Relaxed structures from a DFT study of SiH3(NiPr2) adsorbed on bare θ-TaN(0001), ending in Ta

They can include metastable forms and reference structures, such as a clean host or a free molecule. Learned potentials proposed many of the starting structures, and made any amorphous part.

A slab (C6H17N37SiTa48), relaxed in r2SCAN+rVV10 with the first 36 atoms held:
109
Lattice="10.1499 0 0 -5.0749 8.79 0 0 0 30" pbc="T T F"
Ta 0 0 5
Ta 5.075 0 5
Ta 2.537 1.465 5
Ta 7.612 1.465 5
Ta 0 2.93 5
Ta 5.075 2.93 5
Ta -2.537 4.395 5
Ta 2.537 4.395 5
Ta 0 5.86 5
Ta 5.075 5.86 5
Ta -2.537 7.325 5
Ta 2.537 7.325 5
N 3.383 0 6.44
N 8.458 0 6.44
N 0.846 1.465 6.44
N 5.921 1.465 6.44
N -1.692 2.93 6.44
N 3.383 2.93 6.44
N 0.846 4.395 6.44
N 5.921 4.395 6.44
N -1.692 5.86 6.44
N 3.383 5.86 6.44
N -4.229 7.325 6.44
N 0.846 7.325 6.44
Ta 0 0 7.88
Ta 5.075 0 7.88
Ta 2.537 1.465 7.88
Ta 7.612 1.465 7.88
Ta 0 2.93 7.88
Ta 5.075 2.93 7.88
Ta -2.537 4.395 7.88
Ta 2.537 4.395 7.88
Ta 0 5.86 7.88
Ta 5.075 5.86 7.88
Ta -2.537 7.325 7.88
Ta 2.537 7.325 7.88
N 8.456 0 9.322
N 0.846 1.464 9.319
N 5.921 1.463 9.324
N 3.383 2.928 9.319
N 8.456 2.927 9.321
N 0.843 4.396 9.319
N 5.921 4.393 9.319
N -1.692 5.86 9.322
N 3.382 5.861 9.318
N -4.228 7.324 9.319
N 0.843 7.326 9.323
N -1.69 8.788 9.323
Ta 0.002 0.001 10.765
Ta 2.541 1.461 10.768
Ta 7.61 1.461 10.774
Ta -0.003 2.929 10.764
Ta 5.073 2.927 10.765
Ta -2.538 4.394 10.769
Ta 2.535 4.397 10.761
Ta -0.003 5.861 10.769
Ta 5.076 5.859 10.762
Ta -2.535 7.324 10.769
Ta 2.532 7.327 10.769
Ta 0 8.788 10.78
N 3.395 0 12.195
N 0.847 1.468 12.173
N 5.921 1.466 12.196
N 3.374 2.938 12.173
N 8.453 2.92 12.184
N 0.849 4.383 12.173
N 5.915 4.389 12.172
N -1.694 5.859 12.191
N 3.384 5.861 12.171
N 0.844 7.334 12.195
N 5.912 7.325 12.174
N 3.393 8.785 12.184
Ta 2.511 1.491 13.643
Ta 0.004 2.921 13.637
Ta 5.06 2.957 13.637
Ta 2.527 4.394 13.633
Ta 7.592 4.358 13.645
Ta 5.068 5.862 13.635
Ta 2.577 7.313 13.643
Ta -5.062 8.774 13.64
Ta 5.095 0.047 13.724
Ta 7.623 1.466 13.686
Ta 0.008 5.845 13.663
Ta -2.556 7.322 13.672
H 0.332 5.989 15.489
H -2.571 7.636 15.529
H 7.795 0.538 15.69
Si -0.977 7.069 15.704
H 3.098 0.986 15.879
H 4.983 2.724 16.039
N -0.172 8.725 16.086
H 2.22 7.034 16.214
H 6.803 1.962 16.272
C 7.189 0.981 16.531
C 3.889 0.914 16.651
C 4.421 2.315 16.893
H -1.254 6.48 17.046
C 1.063 8.747 16.96
H 3.581 2.988 17.061
C 1.762 7.408 17.142
H 7.935 1.109 17.321
H 1.101 6.626 17.515
H -2.473 8.303 17.724
H 5.084 2.363 17.76
C 3.179 0.417 17.911
H 2.578 7.541 17.856
H 5.79 0.252 17.956
H 2.489 1.192 18.25
H 3.88 0.216 18.723

A slab (C6H17N37SiTa48), relaxed in r2SCAN+rVV10 with the first 36 atoms held:
109
Lattice="10.1499 0 0 -5.0749 8.79 0 0 0 30" pbc="T T F"
Ta 0 0 5
Ta 5.075 0 5
Ta 2.537 1.465 5
Ta 7.612 1.465 5
Ta 0 2.93 5
Ta 5.075 2.93 5
Ta -2.537 4.395 5
Ta 2.537 4.395 5
Ta 0 5.86 5
Ta 5.075 5.86 5
Ta -2.537 7.325 5
Ta 2.537 7.325 5
N 3.383 0 6.44
N 8.458 0 6.44
N 0.846 1.465 6.44
N 5.921 1.465 6.44
N -1.692 2.93 6.44
N 3.383 2.93 6.44
N 0.846 4.395 6.44
N 5.921 4.395 6.44
N -1.692 5.86 6.44
N 3.383 5.86 6.44
N -4.229 7.325 6.44
N 0.846 7.325 6.44
Ta 0 0 7.88
Ta 5.075 0 7.88
Ta 2.537 1.465 7.88
Ta 7.612 1.465 7.88
Ta 0 2.93 7.88
Ta 5.075 2.93 7.88
Ta -2.537 4.395 7.88
Ta 2.537 4.395 7.88
Ta 0 5.86 7.88
Ta 5.075 5.86 7.88
Ta -2.537 7.325 7.88
Ta 2.537 7.325 7.88
N 8.456 0.003 9.32
N 0.845 1.464 9.32
N 5.922 1.464 9.322
N 3.385 2.928 9.319
N 8.454 2.931 9.325
N 0.845 4.395 9.318
N 5.923 4.393 9.326
N -1.694 5.856 9.324
N 3.385 5.86 9.318
N 0.844 7.324 9.321
N 5.92 7.323 9.32
N -1.692 8.788 9.319
Ta 10.147 0.002 10.764
Ta 2.539 1.464 10.763
Ta 7.609 1.469 10.777
Ta -0.003 2.931 10.765
Ta 5.078 2.93 10.771
Ta 2.541 4.395 10.76
Ta 7.609 4.393 10.787
Ta -0.002 5.856 10.766
Ta 5.076 5.858 10.767
Ta -2.54 7.319 10.767
Ta 2.537 7.327 10.764
Ta 0 8.789 10.767
N 8.455 0.009 12.187
N 0.847 1.462 12.169
N 5.929 1.452 12.188
N -1.694 2.936 12.198
N 3.373 2.929 12.173
N 0.854 4.391 12.173
N 5.93 4.394 12.212
N -1.69 5.851 12.191
N 3.372 5.86 12.171
N -4.229 7.34 12.172
N 0.844 7.32 12.172
N -1.695 8.779 12.174
Ta -0.002 0.013 13.636
Ta 2.528 1.454 13.64
Ta 0.036 2.943 13.627
Ta 2.533 4.393 13.628
Ta 0.018 5.856 13.648
Ta -2.529 7.337 13.635
Ta 2.528 7.322 13.633
Ta -0.013 8.759 13.643
Ta 7.623 1.457 13.692
Ta 5.043 2.903 13.666
Ta 5.051 5.894 13.656
Ta -2.504 4.392 13.756
H 5.248 2.74 15.525
H 5.346 6.126 15.494
H 8.639 1.936 15.593
Si 5.442 4.421 15.715
H 6.854 1.539 15.911
H -2.609 6.413 15.896
N 7.239 4.383 16.171
H -0.356 5.171 16.157
C 7.806 1.895 16.344
C -2.397 5.702 16.716
C -0.895 5.724 16.943
H -0.546 6.757 16.934
H 8.121 1.122 17.048
H 4.669 4.451 16.987
C 7.649 3.232 17.058
H -1.51 3.493 17.437
H 5.944 6.227 17.837
H 5.785 2.529 17.941
H -0.611 5.282 17.902
C -3.121 6.267 17.938
H -2.834 7.316 18.04
C 6.722 2.991 18.258
H 6.481 3.901 18.799
H 7.214 2.303 18.948
H -2.83 5.757 18.857

A slab (C6H17N37SiTa48), relaxed in r2SCAN+rVV10 with the first 36 atoms held:
109
Lattice="10.1499 0 0 -5.0749 8.79 0 0 0 30" pbc="T T F"
Ta 0 0 5
Ta 5.075 0 5
Ta 2.537 1.465 5
Ta 7.612 1.465 5
Ta 0 2.93 5
Ta 5.075 2.93 5
Ta -2.537 4.395 5
Ta 2.537 4.395 5
Ta 0 5.86 5
Ta 5.075 5.86 5
Ta -2.537 7.325 5
Ta 2.537 7.325 5
N 3.383 0 6.44
N 8.458 0 6.44
N 0.846 1.465 6.44
N 5.921 1.465 6.44
N -1.692 2.93 6.44
N 3.383 2.93 6.44
N 0.846 4.395 6.44
N 5.921 4.395 6.44
N -1.692 5.86 6.44
N 3.383 5.86 6.44
N -4.229 7.325 6.44
N 0.846 7.325 6.44
Ta 0 0 7.88
Ta 5.075 0 7.88
Ta 2.537 1.465 7.88
Ta 7.612 1.465 7.88
Ta 0 2.93 7.88
Ta 5.075 2.93 7.88
Ta -2.537 4.395 7.88
Ta 2.537 4.395 7.88
Ta 0 5.86 7.88
Ta 5.075 5.86 7.88
Ta -2.537 7.325 7.88
Ta 2.537 7.325 7.88
N 3.385 -0.001 9.328
N 0.847 1.465 9.321
N 5.918 1.461 9.324
N 3.382 2.928 9.322
N 8.457 2.928 9.32
N 0.845 4.396 9.319
N 5.919 4.392 9.319
N -1.692 5.861 9.322
N 3.383 5.861 9.323
N -4.228 7.325 9.32
N 0.844 7.327 9.325
N 3.383 8.788 9.321
Ta 0.002 0.001 10.765
Ta 5.074 0 10.785
Ta 2.54 1.466 10.772
Ta 7.611 1.458 10.765
Ta 0.002 2.93 10.762
Ta 5.072 2.924 10.767
Ta 2.536 4.397 10.765
Ta 7.61 4.392 10.76
Ta 0 5.863 10.769
Ta 5.075 5.86 10.762
Ta -2.535 7.326 10.775
Ta 2.536 7.328 10.772
N 3.392 0.005 12.218
N 0.84 1.464 12.175
N 5.923 1.46 12.189
N 3.383 2.941 12.179
N 8.462 2.917 12.165
N 0.845 4.402 12.18
N 5.912 4.387 12.169
N -1.686 5.838 12.17
N 3.378 5.864 12.181
N 0.852 7.327 12.198
N 5.903 7.327 12.172
N 3.394 8.784 12.188
Ta 7.654 1.476 13.639
Ta -0.01 2.923 13.636
Ta 5.084 2.955 13.64
Ta 2.517 4.41 13.638
Ta 7.596 4.36 13.623
Ta 0.011 5.856 13.64
Ta 5.067 5.851 13.636
Ta -2.557 7.311 13.632
Ta -5.052 8.78 13.64
Ta 5.122 0.005 13.748
Ta 2.511 1.515 13.68
Ta 2.549 7.311 13.677
H -1.747 5.825 14.71
H 2.629 1.54 15.612
Si 3.223 0.026 15.667
H 4.919 2.307 15.88
H 2.039 6.853 15.851
N 5.026 0.225 16.101
H 7.415 1.69 16.088
H -0.043 6.024 16.232
H 2.647 8.484 16.348
C 2.036 7.638 16.644
C 5.287 1.605 16.659
C 6.747 1.917 16.931
H -2.494 8.398 16.946
C 0.587 7.973 17
H 6.851 2.988 17.111
C -0.159 6.649 17.127
H -1.22 6.748 17.342
H 2.525 7.147 17.49
H 3.389 1.854 17.718
H 7.123 1.379 17.804
C 4.46 1.936 17.902
H 0.302 6.084 17.941
H 0.59 8.421 17.999
H 4.669 2.966 18.196
H 4.715 1.291 18.746

A slab (C6H17N37SiTa48), relaxed in r2SCAN+rVV10 with the first 36 atoms held:
109
Lattice="10.1499 0 0 -5.0749 8.79 0 0 0 30" pbc="T T F"
Ta 0 0 5
Ta 5.075 0 5
Ta 2.537 1.465 5
Ta 7.612 1.465 5
Ta 0 2.93 5
Ta 5.075 2.93 5
Ta -2.537 4.395 5
Ta 2.537 4.395 5
Ta 0 5.86 5
Ta 5.075 5.86 5
Ta -2.537 7.325 5
Ta 2.537 7.325 5
N 3.383 0 6.44
N 8.458 0 6.44
N 0.846 1.465 6.44
N 5.921 1.465 6.44
N -1.692 2.93 6.44
N 3.383 2.93 6.44
N 0.846 4.395 6.44
N 5.921 4.395 6.44
N -1.692 5.86 6.44
N 3.383 5.86 6.44
N -4.229 7.325 6.44
N 0.846 7.325 6.44
Ta 0 0 7.88
Ta 5.075 0 7.88
Ta 2.537 1.465 7.88
Ta 7.612 1.465 7.88
Ta 0 2.93 7.88
Ta 5.075 2.93 7.88
Ta -2.537 4.395 7.88
Ta 2.537 4.395 7.88
Ta 0 5.86 7.88
Ta 5.075 5.86 7.88
Ta -2.537 7.325 7.88
Ta 2.537 7.325 7.88
N 8.457 0 9.322
N 0.845 1.466 9.32
N 5.919 1.463 9.322
N 3.384 2.928 9.322
N 8.456 2.929 9.322
N 0.845 4.396 9.322
N 5.921 4.393 9.322
N -1.692 5.86 9.326
N 3.384 5.859 9.32
N -4.227 7.325 9.321
N 0.845 7.323 9.322
N -1.693 8.788 9.322
Ta 0.001 0.001 10.766
Ta 2.535 1.464 10.767
Ta 7.611 1.463 10.768
Ta -0.003 2.932 10.766
Ta 5.074 2.928 10.768
Ta -2.537 4.396 10.775
Ta 2.538 4.396 10.766
Ta -0.001 5.861 10.772
Ta 5.078 5.859 10.765
Ta -2.537 7.325 10.772
Ta 2.538 7.322 10.767
Ta -0.002 8.787 10.77
N 3.387 0.01 12.18
N 0.839 1.473 12.183
N 5.914 1.453 12.184
N 3.374 2.93 12.181
N 8.46 2.914 12.177
N 0.852 4.388 12.175
N 5.906 4.389 12.176
N -1.69 5.859 12.208
N 3.393 5.858 12.182
N 0.853 7.332 12.182
N 5.909 7.327 12.174
N 3.388 8.782 12.18
Ta 10.131 0.008 13.644
Ta 2.529 1.494 13.646
Ta 7.611 1.454 13.647
Ta 0.007 2.934 13.642
Ta 5.063 2.924 13.649
Ta 2.555 4.384 13.644
Ta 7.6 4.375 13.641
Ta 5.075 5.87 13.639
Ta 2.567 7.331 13.645
Ta 0.001 8.789 13.648
Ta 0.056 5.844 13.683
Ta -2.572 7.359 13.678
H 6.76 2.915 14.698
H -2.153 7.606 15.512
Si -1.625 5.983 15.589
H 0.02 6.192 15.568
H 0.152 3.816 16.752
H 6.298 6.363 16.847
H 6.058 3.942 17.174
N -1.959 5.62 17.214
H -1.298 2.99 17.339
C -0.484 3.656 17.629
C -3.329 5.896 17.693
H 0.75 6.144 17.69
C 6.072 4.613 18.035
C -1.022 4.982 18.159
H 5.04 4.845 18.305
H 0.124 3.163 18.39
C 0.111 5.929 18.549
H -2.838 7.828 18.539
C -3.333 6.902 18.838
H 6.527 4.088 18.878
H -0.282 6.873 18.929
H -1.605 4.769 19.059
H 5.789 7.137 19.123
H 0.734 5.474 19.322
H -2.825 6.508 19.722

A slab (C6H17N37SiTa48), relaxed in rev-vdW-DF2 with the first 36 atoms held:
109
Lattice="10.1844 0 0 -5.0922 8.8199 0 0 0 30.102" pbc="T T F"
Ta 0 0 5.017
Ta 5.092 0 5.017
Ta 2.546 1.47 5.017
Ta 7.638 1.47 5.017
Ta 0 2.94 5.017
Ta 5.092 2.94 5.017
Ta -2.546 4.41 5.017
Ta 2.546 4.41 5.017
Ta 0 5.88 5.017
Ta 5.092 5.88 5.017
Ta -2.546 7.35 5.017
Ta 2.546 7.35 5.017
N 3.394 0 6.462
N 8.487 0 6.462
N 0.849 1.47 6.462
N 5.941 1.47 6.462
N -1.698 2.94 6.462
N 3.395 2.94 6.462
N 0.849 4.41 6.462
N 5.941 4.41 6.462
N -1.698 5.88 6.462
N 3.394 5.88 6.462
N -4.243 7.35 6.462
N 0.849 7.35 6.462
Ta 0 0 7.907
Ta 5.092 0 7.907
Ta 2.546 1.47 7.907
Ta 7.638 1.47 7.907
Ta 0 2.94 7.907
Ta 5.092 2.94 7.907
Ta -2.546 4.41 7.907
Ta 2.546 4.41 7.907
Ta 0 5.88 7.907
Ta 5.092 5.88 7.907
Ta -2.546 7.35 7.907
Ta 2.546 7.35 7.907
N 8.485 0 9.354
N 0.849 1.47 9.351
N 5.941 1.468 9.356
N 3.394 2.938 9.352
N 8.485 2.938 9.353
N 0.847 4.411 9.351
N 5.941 4.409 9.352
N -1.697 5.88 9.354
N 3.394 5.881 9.351
N -4.242 7.35 9.351
N 0.846 7.351 9.355
N -1.695 8.818 9.356
Ta 0.002 0.001 10.801
Ta 2.55 1.467 10.805
Ta 7.636 1.466 10.809
Ta -0.003 2.94 10.801
Ta 5.09 2.937 10.802
Ta -2.546 4.41 10.806
Ta 2.544 4.413 10.798
Ta -0.002 5.882 10.804
Ta 5.094 5.88 10.799
Ta -2.543 7.35 10.806
Ta 2.541 7.352 10.806
Ta 0 8.818 10.816
N 3.408 0 12.239
N 0.849 1.473 12.213
N 5.942 1.471 12.236
N 3.386 2.948 12.214
N 8.481 2.929 12.223
N 0.852 4.399 12.214
N 5.936 4.405 12.211
N -1.699 5.881 12.233
N 3.397 5.88 12.211
N 0.846 7.361 12.238
N 5.934 7.35 12.216
N 3.404 8.816 12.224
Ta 2.519 1.493 13.684
Ta 7.65 1.475 13.722
Ta 0.005 2.929 13.68
Ta 5.082 2.967 13.677
Ta 2.54 4.407 13.678
Ta 7.619 4.375 13.689
Ta 0.012 5.865 13.704
Ta 5.085 5.88 13.676
Ta -2.566 7.348 13.716
Ta 2.582 7.338 13.684
Ta 5.098 8.808 13.682
Ta 5.113 0.05 13.767
H 0.36 6.019 15.536
H -2.586 7.651 15.586
H 7.816 0.561 15.777
Si -0.985 7.077 15.759
H 3.093 0.969 15.945
H 4.945 2.732 16.126
N -0.181 8.743 16.152
H 2.232 7.061 16.277
H 6.794 1.97 16.356
C 7.196 0.988 16.621
C 3.883 0.893 16.731
C 4.401 2.301 16.991
C 1.056 8.767 17.035
H -1.266 6.461 17.099
H 3.545 2.965 17.177
C 1.765 7.427 17.214
H 7.933 1.127 17.429
H 1.103 6.632 17.583
H -2.496 8.277 17.784
H 5.075 2.349 17.861
H 2.583 7.56 17.938
H 5.79 0.234 18.04
C 3.169 0.372 17.984
H 2.464 1.14 18.334
H 3.872 0.165 18.805

A slab (C6H17N37SiTa48), relaxed in vdW-DF2 with the first 36 atoms held:
109
Lattice="10.427 0 0 -5.2135 9.03 0 0 0 30.819" pbc="T T F"
Ta 0 0 5.137
Ta 5.214 0 5.137
Ta 2.606 1.505 5.137
Ta 7.82 1.505 5.137
Ta 0 3.01 5.137
Ta 5.214 3.01 5.137
Ta -2.606 4.515 5.137
Ta 2.606 4.515 5.137
Ta 0 6.02 5.137
Ta 5.213 6.02 5.137
Ta -2.606 7.525 5.137
Ta 2.606 7.525 5.137
N 3.475 0 6.616
N 8.689 0 6.616
N 0.869 1.505 6.616
N 6.083 1.505 6.616
N -1.738 3.01 6.616
N 3.475 3.01 6.616
N 0.869 4.515 6.616
N 6.083 4.515 6.616
N -1.738 6.02 6.616
N 3.475 6.02 6.616
N -4.345 7.525 6.616
N 0.869 7.525 6.616
Ta 0 0 8.095
Ta 5.214 0 8.095
Ta 2.606 1.505 8.095
Ta 7.82 1.505 8.095
Ta 0 3.01 8.095
Ta 5.214 3.01 8.095
Ta -2.606 4.515 8.095
Ta 2.606 4.515 8.095
Ta 0 6.02 8.095
Ta 5.213 6.02 8.095
Ta -2.606 7.525 8.095
Ta 2.606 7.525 8.095
N 8.687 -0.001 9.574
N 0.869 1.504 9.573
N 6.08 1.501 9.578
N 3.475 3.008 9.574
N 8.688 3.009 9.574
N 0.867 4.516 9.574
N 6.082 4.514 9.573
N -1.737 6.021 9.576
N 3.474 6.02 9.572
N -4.343 7.525 9.573
N 0.865 7.526 9.579
N -1.735 9.028 9.579
Ta 0.004 0 11.057
Ta 2.61 1.501 11.064
Ta 7.818 1.5 11.061
Ta -0.002 3.012 11.058
Ta 5.21 3.006 11.059
Ta -2.606 4.516 11.063
Ta 2.604 4.518 11.058
Ta -0.003 6.024 11.068
Ta 5.216 6.019 11.056
Ta -2.602 7.525 11.066
Ta 2.601 7.526 11.063
Ta -0.002 9.026 11.084
N 0.868 1.509 12.494
N 6.079 1.499 12.523
N 3.466 3.016 12.495
N 8.682 3.001 12.495
N 0.869 4.511 12.502
N 6.079 4.506 12.492
N -1.735 6.025 12.525
N 3.48 6.019 12.492
N 0.865 7.532 12.53
N 6.077 7.524 12.498
N -1.729 9.029 12.53
N 3.487 9.026 12.494
Ta 2.578 1.536 14.012
Ta 7.834 1.516 14.017
Ta 0.004 2.998 14.01
Ta 5.215 3.029 14.008
Ta 2.608 4.508 14.011
Ta 7.795 4.468 14.017
Ta 5.201 6.016 14.006
Ta 2.646 7.519 14.009
Ta 5.206 9.023 14.01
Ta 5.248 0.058 14.139
Ta 0.009 5.996 14.062
Ta -2.641 7.515 14.056
H 0.253 6.198 15.926
H -2.66 7.768 15.937
Si -1.103 7.156 16.178
H 3.13 0.856 16.45
H 7.841 0.327 16.668
N -0.311 8.765 16.732
H 4.966 2.555 16.834
H 2.033 6.947 17.093
C 3.834 0.724 17.283
H 6.859 1.671 17.26
H -1.489 6.42 17.412
C 7.208 0.67 17.493
C 4.368 2.123 17.64
H 3.514 2.785 17.8
C 0.857 8.69 17.759
C 1.486 7.296 17.972
H 0.755 6.537 18.25
H -2.75 8.289 18.205
H 7.845 0.731 18.382
C 3.006 0.166 18.468
H 4.967 2.119 18.553
H 0.403 8.957 18.716
H 2.271 0.919 18.764
H 2.206 7.379 18.79
H -1.583 8.982 19.339

A slab (C6H17N37SiTa48), relaxed in rev-vdW-DF2 with the first 36 atoms held:
109
Lattice="10.1844 0 0 -5.0922 8.8199 0 0 0 30.102" pbc="T T F"
Ta 0 0 5.017
Ta 5.092 0 5.017
Ta 2.546 1.47 5.017
Ta 7.638 1.47 5.017
Ta 0 2.94 5.017
Ta 5.092 2.94 5.017
Ta -2.546 4.41 5.017
Ta 2.546 4.41 5.017
Ta 0 5.88 5.017
Ta 5.092 5.88 5.017
Ta -2.546 7.35 5.017
Ta 2.546 7.35 5.017
N 3.394 0 6.462
N 8.487 0 6.462
N 0.849 1.47 6.462
N 5.941 1.47 6.462
N -1.698 2.94 6.462
N 3.395 2.94 6.462
N 0.849 4.41 6.462
N 5.941 4.41 6.462
N -1.698 5.88 6.462
N 3.394 5.88 6.462
N -4.243 7.35 6.462
N 0.849 7.35 6.462
Ta 0 0 7.907
Ta 5.092 0 7.907
Ta 2.546 1.47 7.907
Ta 7.638 1.47 7.907
Ta 0 2.94 7.907
Ta 5.092 2.94 7.907
Ta -2.546 4.41 7.907
Ta 2.546 4.41 7.907
Ta 0 5.88 7.907
Ta 5.092 5.88 7.907
Ta -2.546 7.35 7.907
Ta 2.546 7.35 7.907
N 8.486 0 9.354
N 0.848 1.471 9.352
N 5.94 1.468 9.354
N 3.396 2.939 9.354
N 8.486 2.94 9.354
N 0.848 4.411 9.354
N 5.941 4.408 9.354
N -1.698 5.879 9.357
N 3.396 5.88 9.352
N 0.848 7.348 9.354
N -4.241 7.35 9.354
N -1.698 8.818 9.354
Ta 0.002 0.001 10.803
Ta 2.544 1.469 10.803
Ta 7.637 1.468 10.804
Ta -0.002 2.942 10.802
Ta 5.092 2.938 10.804
Ta -2.546 4.411 10.811
Ta 2.546 4.411 10.803
Ta -0.001 5.881 10.808
Ta 5.095 5.879 10.802
Ta -2.545 7.349 10.808
Ta 2.547 7.347 10.803
Ta -0.002 8.816 10.805
N 3.397 0.008 12.222
N 0.843 1.476 12.224
N 5.935 1.458 12.224
N 3.387 2.939 12.222
N 8.492 2.924 12.217
N 0.854 4.404 12.217
N 5.924 4.406 12.217
N -1.695 5.88 12.25
N 3.403 5.878 12.223
N 0.855 7.355 12.223
N 5.932 7.352 12.216
N 3.399 8.813 12.222
Ta 5.094 0.001 13.687
Ta 10.167 0.009 13.689
Ta 2.543 1.493 13.688
Ta 7.64 1.461 13.69
Ta 0.007 2.939 13.683
Ta 5.082 2.937 13.692
Ta 2.564 4.399 13.688
Ta 7.628 4.39 13.681
Ta 0.057 5.865 13.728
Ta 5.088 5.886 13.681
Ta -2.579 7.385 13.724
Ta 2.569 7.358 13.687
H 6.785 2.929 14.758
Si -1.653 5.962 15.642
H -0.004 6.186 15.633
H -2.191 7.584 15.583
H 0.153 3.803 16.834
H 6.27 6.238 16.865
H 6.132 3.803 17.25
N -1.988 5.59 17.279
H -1.282 2.959 17.469
C -0.472 3.656 17.731
C 6.805 5.813 17.736
H 0.731 6.178 17.735
C 6.102 4.503 18.099
C -1.032 4.989 18.234
H 5.048 4.697 18.346
H 0.161 3.19 18.502
H -2.985 7.796 18.541
C 0.088 5.968 18.604
C -3.447 6.85 18.859
H 6.565 4.014 18.97
H -0.325 6.92 18.965
H -1.611 4.783 19.15
H 5.688 7.05 19.124
H 0.723 5.539 19.394
H -2.934 6.5 19.768

A slab (C6H17N37SiTa48), relaxed in vdW-DF2 with the first 36 atoms held:
109
Lattice="10.427 0 0 -5.2135 9.03 0 0 0 30.819" pbc="T T F"
Ta 0 0 5.137
Ta 5.214 0 5.137
Ta 2.606 1.505 5.137
Ta 7.82 1.505 5.137
Ta 0 3.01 5.137
Ta 5.214 3.01 5.137
Ta -2.606 4.515 5.137
Ta 2.606 4.515 5.137
Ta 0 6.02 5.137
Ta 5.213 6.02 5.137
Ta -2.606 7.525 5.137
Ta 2.606 7.525 5.137
N 3.475 0 6.616
N 8.689 0 6.616
N 0.869 1.505 6.616
N 6.083 1.505 6.616
N -1.738 3.01 6.616
N 3.475 3.01 6.616
N 0.869 4.515 6.616
N 6.083 4.515 6.616
N -1.738 6.02 6.616
N 3.475 6.02 6.616
N -4.345 7.525 6.616
N 0.869 7.525 6.616
Ta 0 0 8.095
Ta 5.214 0 8.095
Ta 2.606 1.505 8.095
Ta 7.82 1.505 8.095
Ta 0 3.01 8.095
Ta 5.214 3.01 8.095
Ta -2.606 4.515 8.095
Ta 2.606 4.515 8.095
Ta 0 6.02 8.095
Ta 5.213 6.02 8.095
Ta -2.606 7.525 8.095
Ta 2.606 7.525 8.095
N 8.688 0 9.576
N 0.868 1.505 9.574
N 6.081 1.503 9.576
N 3.476 3.009 9.576
N 8.688 3.01 9.576
N 0.868 4.517 9.576
N 6.083 4.514 9.576
N -1.738 6.019 9.581
N 3.476 6.02 9.574
N -4.342 7.525 9.576
N 0.868 7.522 9.576
N -1.739 9.028 9.576
Ta 0.002 0.001 11.061
Ta 2.604 1.504 11.061
Ta 7.818 1.504 11.061
Ta -0.002 3.014 11.06
Ta 5.213 3.008 11.061
Ta -2.606 4.516 11.069
Ta 2.606 4.517 11.061
Ta -0.002 6.021 11.07
Ta 5.217 6.02 11.059
Ta -2.606 7.524 11.069
Ta 2.608 7.522 11.061
Ta -0.003 9.025 11.064
N 3.473 0.003 12.507
N 0.863 1.513 12.504
N 6.076 1.494 12.504
N 3.468 3.01 12.506
N 8.692 2.994 12.499
N 0.871 4.515 12.503
N 6.066 4.51 12.498
N -1.738 6.018 12.542
N 3.485 6.019 12.504
N 0.873 7.524 12.508
N 6.079 7.527 12.501
N 3.48 9.024 12.505
Ta 5.222 0.012 14.011
Ta 10.409 0.007 14.02
Ta 2.602 1.53 14.018
Ta 7.831 1.488 14.02
Ta 0.01 3.001 14.01
Ta 5.192 3.011 14.022
Ta 2.623 4.503 14.019
Ta 7.814 4.503 14.009
Ta 5.2 6.025 14.009
Ta 2.632 7.532 14.018
Ta 0.064 6.009 14.08
Ta -2.642 7.569 14.079
H 6.943 2.996 15.047
Si -1.718 6.061 16.023
H -0.096 6.254 16.022
H -2.305 7.628 15.98
H 0.178 3.902 17.327
H 6.408 6.207 17.287
H 6.412 3.768 17.732
N -2.039 5.682 17.679
H -1.233 3.067 17.995
H 0.695 6.369 18.125
C -0.444 3.788 18.219
C 6.971 5.836 18.151
C 6.338 4.485 18.553
C -1.043 5.142 18.663
H 5.279 4.626 18.788
H -3.179 7.859 18.916
H 0.187 3.379 19.013
C 0.061 6.174 18.992
C -3.582 6.904 19.259
H -0.378 7.12 19.316
H 6.82 4.055 19.434
H 5.793 7.046 19.518
H -1.602 4.962 19.584
H 0.699 5.795 19.795
H -3.05 6.609 20.168
